Relaxed structures: P41212 SiO2(100) on Amm2 BaTiO3(010)

2 cells of SiO2(100) on 3 of BaTiO3(010), with [001] along [10-1]; the film is strained by +1.2% and −1.5% in the plane and −0.1% along its normal. The learned potential PET-MAD placed the film on the substrate, for up to three pairs of terminations. DFT then relaxed up to 6 Å on each side of the interface, with the rest of the substrate held and the rest of the film rigid, and the same atoms of each slab alone.

The interface (21 Ba, 127 O, 32 Si and 21 Ti atoms), relaxed in r2SCAN+rVV10:
201
Lattice="3.9716 5.6833 0 -7.9432 5.6833 0 0 0 53.76" pbc="T T F"
O -5.959 7.101 7.442
O -1.988 7.101 7.442
O 1.984 7.101 7.442
Ba 0.003 0.006 8.502
Ba -3.968 5.689 8.502
Ba 0.003 5.689 8.502
O -3.977 3.015 8.599
O -0.005 3.015 8.599
O -3.977 8.698 8.599
Ti -1.976 2.628 8.685
Ti -5.948 8.311 8.685
Ti -1.976 8.311 8.685
O -5.961 4.432 9.985
O -1.989 4.432 9.985
O 1.982 4.432 9.985
O -1.985 1.513 10.105
O -5.957 7.196 10.105
O -1.985 7.196 10.105
O -0.003 0.065 11.434
Ti -5.951 5.599 11.431
Ti -1.98 5.599 11.431
Ti 1.992 5.599 11.431
O -3.975 5.748 11.434
O -0.003 5.748 11.434
Ba -3.969 2.854 11.484
Ba 0.003 2.854 11.484
Ba -3.969 8.537 11.484
O -5.957 4.354 12.848
O -1.986 4.354 12.848
O 1.986 4.354 12.848
O -1.986 1.513 12.895
O -5.957 7.196 12.895
O -1.986 7.196 12.895
Ba 0 0.007 14.289
Ti -1.986 2.783 14.289
O -3.972 2.919 14.289
O 0 2.919 14.289
Ba -3.972 5.691 14.289
Ba 0 5.691 14.289
Ti -5.957 8.466 14.289
Ti -1.986 8.466 14.289
O -3.972 8.603 14.289
O -1.986 1.513 15.682
O -5.957 4.354 15.729
O -1.986 4.354 15.729
O 1.986 4.354 15.729
O -5.957 7.196 15.682
O -1.986 7.196 15.682
O 0 0.078 17.123
Ba -3.972 2.849 17.123
Ba 0 2.849 17.123
Ti -5.957 5.625 17.123
Ti -1.986 5.625 17.123
Ti 1.986 5.625 17.123
O -3.972 5.761 17.123
O 0 5.761 17.123
Ba -3.972 8.532 17.123
O -5.957 4.354 18.517
O -1.986 4.354 18.517
O 1.986 4.354 18.517
O -1.986 1.513 18.563
O -5.957 7.196 18.563
O -1.986 7.196 18.563
Ba 0 0.007 19.957
Ti -1.986 2.783 19.957
O -3.972 2.919 19.957
O 0 2.919 19.957
Ba -3.972 5.691 19.957
Ba 0 5.691 19.957
Ti -5.957 8.466 19.957
Ti -1.986 8.466 19.957
O -3.972 8.603 19.957
O -1.98 1.537 21.345
O -5.944 7.185 21.334
O -5.939 4.348 21.42
O 1.986 4.349 21.36
O -1.985 7.182 21.357
O -1.977 4.363 21.453
O 0.033 0.076 22.784
Ba -4.004 2.882 22.759
Ba 0.004 2.858 22.765
Ti 1.938 5.589 22.767
Ti -6.024 5.688 22.829
Ti -2.048 5.67 22.81
O -3.917 5.752 22.835
O 0.033 5.761 22.803
Ba -3.992 8.542 22.78
O 2.014 4.378 24.107
O -5.952 7.158 24.121
O -1.926 7.206 24.209
O -1.988 1.465 24.252
O -5.941 4.357 24.257
O -1.961 4.388 24.319
Ti -2.025 2.785 25.456
O -0.039 2.94 25.535
Ti -2.074 8.538 25.531
O -3.895 8.559 25.54
O -3.869 2.968 25.585
Ba 0.043 5.694 25.625
Ba 0.01 0.041 25.75
Ti 1.897 2.731 25.669
Ba -4.054 5.71 25.84
O 1.996 4.31 26.847
O -5.981 7.146 26.803
O -1.912 7.031 26.883
O -1.968 9.889 27.141
O -1.967 1.805 27.185
Si 2.292 4.421 28.42
Si -1.664 7.233 28.462
Si -2.592 9.869 28.631
O -4.084 10.532 28.597
Si 1.389 7.232 28.659
O -0.149 7.738 28.743
O 1.363 5.631 28.967
O -1.917 5.773 29.133
O -2.701 8.307 29.088
O 1.965 3.043 29.169
O -5.733 4.957 29.784
O -1.776 2.25 29.858
Si -1.963 5.413 30.715
Si -5.947 8.258 30.704
O -4.864 7.099 30.968
O 0.531 2.034 31.123
Si -0.937 2.7 31.147
O -0.843 4.314 31.077
O -3.439 4.867 31.078
Si -4.936 5.486 31.079
O 2.374 3.903 31.536
O -1.634 6.767 31.523
O -5.585 5.146 32.517
O -1.597 2.332 32.564
Si 2.383 4.412 33.053
Si -1.588 7.254 33.053
O 1.395 5.673 33.248
O -2.577 8.515 33.248
O -0.105 7.784 33.392
O -4.076 10.625 33.392
Si 1.404 7.254 33.586
Si -2.567 10.095 33.586
O 1.944 3.184 34.003
O -2.027 6.025 34.003
O -2.122 1.825 35.114
O -6.094 4.667 35.114
Si -2.099 5.505 35.527
Si -6.071 8.347 35.527
O -1.11 4.245 35.722
O -5.082 7.086 35.722
O 0.389 2.133 35.865
O -3.583 4.974 35.865
Si -1.119 2.663 36.06
Si -5.091 5.505 36.06
O 2.312 3.892 36.475
O -1.66 6.734 36.475
O -1.566 2.411 37.588
O -5.537 5.253 37.588
Si 2.383 4.412 37.999
Si -1.588 7.254 37.999
O 1.395 5.673 38.194
O -2.577 8.515 38.194
O -0.105 7.784 38.338
O -4.076 10.625 38.338
Si 1.404 7.254 38.533
Si -2.567 10.095 38.533
O 1.944 3.184 38.949
O -2.027 6.025 38.949
O -2.122 1.825 40.06
O -6.094 4.667 40.06
Si -2.099 5.505 40.473
Si -6.071 8.347 40.473
O -1.11 4.245 40.669
O -5.082 7.086 40.669
O 0.389 2.133 40.811
O -3.583 4.974 40.811
Si -1.119 2.663 41.006
Si -5.091 5.505 41.006
O 2.312 3.892 41.422
O -1.66 6.734 41.422
O -1.568 2.401 42.545
O -5.539 5.243 42.545
Si 2.361 4.378 42.959
Si -1.611 7.219 42.959
O 1.373 5.651 43.136
O -2.598 8.492 43.136
O -0.123 7.774 43.294
O -4.094 10.616 43.294
Si 1.37 7.221 43.454
Si -2.602 10.063 43.454
O 1.897 3.127 43.853
O -2.075 5.968 43.853
O -2.027 1.831 44.969
O -5.998 4.672 44.969
Si -0.832 2.761 45.399
Si -4.803 5.603 45.399
O -0.989 4.298 45.546
Si -1.908 5.707 45.491
O -4.961 7.139 45.546
Si -5.879 8.549 45.491
O 0.541 2.13 45.786
O -3.43 4.972 45.786
O 2.534 4.047 46.325
O -1.437 6.888 46.325

The strained slab of P41212 SiO2(100) alone (64 O and 32 Si atoms), relaxed in r2SCAN+rVV10:
96
Lattice="3.9716 5.6833 0 -7.9432 5.6833 0 0 0 32" pbc="T T F"
O -1.294 2.02 6.902
O -2.267 8.87 6.897
O 0.013 7.818 7.653
O 1.243 5.524 7.786
Si 1.534 7.224 7.786
Si -1.544 7.756 7.931
O -2.023 6.208 8.093
O -4.117 10.422 8.139
O 1.909 2.908 8.191
Si 2.283 4.455 8.199
Si -2.611 9.831 8.184
O -5.731 5.427 8.681
O -2.154 8.647 9.232
O -2.154 1.656 9.428
Si -1.974 5.421 9.522
O -1.018 4.117 9.617
Si -6.075 8.14 9.76
O -3.458 4.923 9.943
Si -4.902 5.594 10.073
O 0.417 1.953 10.161
Si -1.095 2.587 10.166
O -4.851 7.217 10.213
O 2.218 3.964 10.396
O -1.478 6.544 10.557
O -5.59 5.129 11.449
O -1.531 2.515 11.722
Si 2.386 4.409 11.992
Si -1.585 7.25 11.992
O 1.398 5.67 12.187
O -2.573 8.512 12.187
O -0.102 7.78 12.331
O -4.073 10.622 12.331
Si 1.408 7.25 12.526
Si -2.564 10.092 12.526
O 1.948 3.18 12.942
O -2.024 6.022 12.942
O -2.119 1.822 14.053
O -6.09 4.664 14.053
Si -2.096 5.502 14.466
Si -6.068 8.343 14.466
O -1.107 4.241 14.662
O -5.078 7.083 14.662
O 0.392 2.129 14.804
O -3.579 4.971 14.804
Si -1.116 2.66 14.999
Si -5.088 5.502 14.999
O 2.315 3.889 15.415
O -1.656 6.73 15.415
O -1.563 2.408 16.527
O -5.534 5.249 16.527
Si 2.386 4.409 16.939
Si -1.585 7.25 16.939
O 1.398 5.67 17.133
O -2.573 8.512 17.133
O -0.102 7.78 17.278
O -4.073 10.622 17.278
Si 1.408 7.25 17.472
Si -2.564 10.092 17.472
O 1.948 3.18 17.888
O -2.024 6.022 17.888
O -2.119 1.822 19
O -6.09 4.664 19
Si -2.096 5.502 19.412
Si -6.068 8.343 19.412
O -1.107 4.241 19.608
O -5.078 7.083 19.608
O 0.392 2.129 19.751
O -3.579 4.971 19.751
Si -1.116 2.66 19.945
Si -5.088 5.502 19.945
O 2.315 3.889 20.361
O -1.656 6.73 20.361
O -1.564 2.397 21.485
O -5.536 5.239 21.485
Si 2.364 4.374 21.898
Si -1.608 7.216 21.898
O 1.377 5.647 22.076
O -2.595 8.489 22.076
O -0.12 7.77 22.233
O -4.091 10.612 22.233
Si 1.373 7.218 22.393
Si -2.598 10.059 22.393
O 1.9 3.123 22.793
O -2.072 5.965 22.793
O -2.023 1.827 23.909
O -5.995 4.669 23.909
Si -0.829 2.758 24.338
Si -4.8 5.599 24.338
Si -1.904 5.704 24.43
Si -5.876 8.545 24.43
O -0.986 4.294 24.485
O -4.958 7.136 24.485
O 0.545 2.127 24.726
O -3.427 4.968 24.726
O 2.538 4.043 25.264
O -1.434 6.885 25.264

The interface (21 Ba, 127 O, 32 Si and 21 Ti atoms), relaxed in r2SCAN+rVV10:
201
Lattice="3.9716 5.6833 0 -7.9432 5.6833 0 0 0 53.76" pbc="T T F"
O -5.959 7.101 6.851
O -1.988 7.101 6.851
O 1.984 7.101 6.851
Ba 0.003 0.006 7.91
Ba -3.968 5.689 7.91
Ba 0.003 5.689 7.91
O -3.977 3.015 8.008
O -0.005 3.015 8.008
O -3.977 8.698 8.008
Ti -1.976 2.628 8.093
Ti -5.948 8.311 8.093
Ti -1.976 8.311 8.093
O -5.961 4.432 9.394
O -1.989 4.432 9.394
O 1.982 4.432 9.394
O -1.985 1.513 9.513
O -5.957 7.196 9.513
O -1.985 7.196 9.513
O -0.003 0.065 10.843
Ti -5.951 5.599 10.839
Ti -1.98 5.599 10.839
Ti 1.992 5.599 10.839
O -3.975 5.748 10.843
O -0.003 5.748 10.843
Ba -3.969 2.854 10.893
Ba 0.003 2.854 10.893
Ba -3.969 8.537 10.893
O -1.986 1.513 12.303
O -5.957 4.354 12.257
O -1.986 4.354 12.257
O 1.986 4.354 12.257
O -5.957 7.196 12.303
O -1.986 7.196 12.303
Ba 0 0.007 13.697
Ti -1.986 2.783 13.697
O -3.972 2.919 13.697
O 0 2.919 13.697
Ba -3.972 5.691 13.697
Ba 0 5.691 13.697
Ti -5.957 8.466 13.697
Ti -1.986 8.466 13.697
O -3.972 8.603 13.697
O -1.986 1.513 15.091
O -5.957 4.354 15.137
O -1.986 4.354 15.137
O 1.986 4.354 15.137
O -5.957 7.196 15.091
O -1.986 7.196 15.091
O 0 0.078 16.531
Ba -3.972 2.849 16.531
Ba 0 2.849 16.531
Ti -5.957 5.625 16.531
Ti -1.986 5.625 16.531
Ti 1.986 5.625 16.531
O -3.972 5.761 16.531
O 0 5.761 16.531
Ba -3.972 8.532 16.531
O -5.957 4.354 17.925
O -1.986 4.354 17.925
O 1.986 4.354 17.925
O -1.986 1.513 17.971
O -5.957 7.196 17.971
O -1.986 7.196 17.971
Ba 0 0.007 19.365
Ti -1.986 2.783 19.365
O -3.972 2.919 19.365
O 0 2.919 19.365
Ba -3.972 5.691 19.365
Ba 0 5.691 19.365
Ti -5.957 8.466 19.365
Ti -1.986 8.466 19.365
O -3.972 8.603 19.365
O -1.973 7.184 20.743
O -1.985 1.499 20.766
O -5.957 4.349 20.768
O -1.967 4.347 20.828
O -5.951 7.22 20.754
O 1.995 4.362 20.861
O 0.033 0.078 22.212
Ba -3.992 2.859 22.19
Ba -0.032 2.883 22.168
Ti -6.006 5.589 22.176
Ti -2.053 5.689 22.237
Ti 1.923 5.671 22.218
O -3.938 5.759 22.193
O 0.054 5.752 22.244
Ba -3.968 8.542 22.174
O -5.929 4.379 23.515
O -1.98 7.158 23.53
O -1.926 1.522 23.617
O -1.969 4.356 23.666
O 2.011 4.387 23.728
O -5.96 7.148 23.66
Ti 1.946 2.785 24.865
O -3.895 2.876 24.95
Ti -2.074 2.856 24.939
O -4.01 8.623 24.944
O 0.102 2.967 24.995
Ba -7.9 5.694 25.033
Ti -2.074 8.414 25.078
Ba -3.962 5.724 25.157
Ba -0.082 5.711 25.248
O -2.009 7.147 26.212
O -5.946 4.31 26.256
O 2.06 7.03 26.292
O -1.968 4.206 26.55
O -5.938 7.489 26.594
Si -5.65 4.422 27.829
Si -1.664 1.55 27.871
Si -2.592 4.185 28.04
O -4.083 4.849 28.005
Si -6.554 7.232 28.068
O -0.149 2.054 28.151
O -6.58 5.631 28.376
O -2.702 2.624 28.496
O 2.054 5.772 28.54
O -2.007 8.726 28.576
O -1.761 4.955 29.193
O -5.749 7.933 29.267
Si 2.01 5.412 30.122
Si -1.975 8.257 30.111
O -0.892 7.099 30.376
O 0.533 4.869 30.487
Si -0.965 5.487 30.488
O -3.441 7.718 30.531
O -4.813 9.998 30.486
Si -4.909 8.384 30.555
O 2.338 6.767 30.93
O -1.597 9.585 30.943
O -1.612 5.146 31.926
O -5.567 8.015 31.974
Si -1.588 1.57 32.46
Si -5.559 4.412 32.46
O -2.576 2.831 32.655
O -6.548 5.673 32.655
O -0.104 2.1 32.799
O -4.076 4.942 32.799
Si -2.567 4.412 32.993
Si -6.538 7.253 32.993
O 1.945 6.025 33.41
O -2.027 8.867 33.41
O -2.122 4.666 34.521
O -6.093 7.508 34.521
Si 1.873 5.505 34.934
Si -2.099 8.346 34.934
O 2.862 4.244 35.13
O -1.11 7.086 35.13
O 0.39 4.974 35.272
O -3.582 7.816 35.272
Si -1.119 5.505 35.467
Si -5.09 8.346 35.467
O 2.312 6.733 35.882
O -1.659 9.575 35.882
O -1.565 5.252 36.995
O -5.537 8.094 36.995
Si -1.588 1.57 37.407
Si -5.559 4.412 37.407
O -2.576 2.831 37.601
O -6.548 5.673 37.601
O -0.104 2.1 37.745
O -4.076 4.942 37.745
Si -2.567 4.412 37.94
Si -6.538 7.253 37.94
O 1.945 6.025 38.356
O -2.027 8.867 38.356
O -2.122 4.666 39.467
O -6.093 7.508 39.467
Si 1.873 5.505 39.88
Si -2.099 8.346 39.88
O 2.862 4.244 40.076
O -1.11 7.086 40.076
O 0.39 4.974 40.218
O -3.582 7.816 40.218
Si -1.119 5.505 40.413
Si -5.09 8.346 40.413
O 2.312 6.733 40.829
O -1.659 9.575 40.829
O -1.577 5.307 41.953
O -5.549 8.149 41.953
Si -1.613 1.706 42.288
Si -5.585 4.548 42.288
O -2.66 2.916 42.365
O -6.632 5.758 42.365
O -0.137 2.219 42.661
O -4.108 5.061 42.661
Si -2.613 4.457 42.866
Si -6.584 7.299 42.866
O 1.883 6.262 43.379
O -2.089 9.104 43.379
O -2.183 4.533 44.396
Si 1.652 5.09 44.391
O -6.154 7.375 44.396
Si -2.32 7.932 44.391
O 2.821 4.084 44.599
O -1.151 6.926 44.599
O 0.285 4.869 45.069
O -3.687 7.711 45.069
Si -1.273 5.413 45.456
Si -5.244 8.254 45.456
O -1.653 5.537 46.914
O -5.624 8.379 46.914

The strained slab of P41212 SiO2(100) alone (64 O and 32 Si atoms), relaxed in r2SCAN+rVV10:
96
Lattice="3.9716 5.6833 0 -7.9432 5.6833 0 0 0 34.56" pbc="T T F"
O -1.647 9.418 6.803
O -1.996 3.171 8.2
Si -5.582 4.042 8.282
O -6.657 5.354 8.735
O -4.189 4.612 9.023
Si -1.65 2.044 9.336
O -0.001 1.986 9.448
Si -2.725 4.135 9.366
O 1.893 6.162 9.388
O -2.094 8.593 9.395
Si -6.715 6.694 9.477
O -1.916 5.372 10.02
O -5.553 7.228 10.367
O -2.446 2.916 10.486
Si 1.879 5.407 10.841
O 2.856 4.112 10.851
Si -1.955 8.348 10.954
O 0.403 4.911 11.218
Si -1.04 5.642 11.353
O -0.856 7.243 11.395
Si -4.899 8.293 11.422
O -3.38 7.847 11.556
O -5.588 4.037 11.744
O 2.46 6.531 11.852
O -1.63 5.173 12.777
O -5.599 8.117 12.854
Si -1.585 1.567 13.305
Si -5.556 4.409 13.305
O -2.573 2.828 13.5
O -6.544 5.67 13.5
O -0.101 2.097 13.644
O -4.073 4.939 13.644
Si -2.564 4.409 13.839
Si -6.535 7.25 13.839
O 1.948 6.022 14.255
O -2.023 8.863 14.255
O -2.119 4.663 15.366
O -6.09 7.505 15.366
Si 1.876 5.502 15.779
Si -2.095 8.343 15.779
O 2.865 4.241 15.975
O -1.106 7.083 15.975
O 0.393 4.971 16.117
O -3.579 7.813 16.117
Si -1.116 5.502 16.312
Si -5.087 8.343 16.312
O 2.316 6.73 16.728
O -1.656 9.572 16.728
O -1.562 5.249 17.84
O -5.534 8.091 17.84
Si -1.585 1.567 18.252
Si -5.556 4.409 18.252
O -2.573 2.828 18.446
O -6.544 5.67 18.446
O -0.101 2.097 18.591
O -4.073 4.939 18.591
Si -2.564 4.409 18.785
Si -6.535 7.25 18.785
O 1.948 6.022 19.201
O -2.023 8.863 19.201
O -2.119 4.663 20.313
O -6.09 7.505 20.313
Si 1.876 5.502 20.725
Si -2.095 8.343 20.725
O 2.865 4.241 20.921
O -1.106 7.083 20.921
O 0.393 4.971 21.064
O -3.579 7.813 21.064
Si -1.116 5.502 21.258
Si -5.087 8.343 21.258
O 2.316 6.73 21.674
O -1.656 9.572 21.674
O -1.574 5.304 22.798
O -5.546 8.146 22.798
Si -1.61 1.703 23.133
Si -5.582 4.545 23.133
O -2.657 2.913 23.21
O -6.628 5.755 23.21
O -0.134 2.216 23.506
O -4.105 5.058 23.506
Si -2.61 4.454 23.711
Si -6.581 7.296 23.711
O 1.886 6.259 24.224
O -2.086 9.101 24.224
O -2.18 4.53 25.241
Si 1.655 5.087 25.236
O -6.151 7.371 25.241
Si -2.316 7.929 25.236
O 2.824 4.081 25.444
O -1.148 6.923 25.444
O 0.288 4.866 25.914
O -3.684 7.707 25.914
Si -1.269 5.41 26.301
Si -5.241 8.251 26.301
O -1.649 5.534 27.759
O -5.621 8.376 27.759
